Relaxed structures from a DFT study of gaseous SiH3(CF3); name: (trifluoromethyl)silane

They can include metastable forms and fragments. An ion may have rearranged or come apart. Learned potentials proposed many of the starting structures.

The neutral form of SiH3(CF3) (1 C, 3 F, 3 H and 1 Si atoms, singlet), relaxed in ωB97X-D3(BJ):
8
pbc="F F F"
Si -0.324 0.527 0.776
H -1.577 -0.103 1.24
H -0.551 1.907 0.301
H 0.729 0.472 1.81
F 1.462 -0.005 -1.233
C 0.306 -0.499 -0.734
F 0.542 -1.79 -0.408
F -0.586 -0.509 -1.751

The cation of SiH3(CF3) (1 C, 3 F, 3 H and 1 Si atoms, charge +1, doublet), relaxed in ωB97X-D3(BJ):
8
pbc="F F F"
Si -0.631 0.695 0.826
H -1.774 -0.221 0.943
H -0.75 1.878 -0.037
H 0.411 0.67 1.862
F 1.635 0.069 -0.981
C 0.573 -0.63 -0.749
F 0.781 -1.739 -0.118
F -0.245 -0.721 -1.747

The anion of SiH3(CF3) (1 C, 3 F, 3 H and 1 Si atoms, charge -1, doublet), relaxed in ωB97X-D3(BJ):
8
pbc="F F F"
Si 0.282 0.325 0.975
H -1 -0.331 1.426
H -0.072 1.705 0.478
H 0.788 0.763 2.412
F 0.958 0.022 -1.841
C 0.046 -0.453 -0.927
F 0.175 -1.821 -0.996
F -1.177 -0.21 -1.527
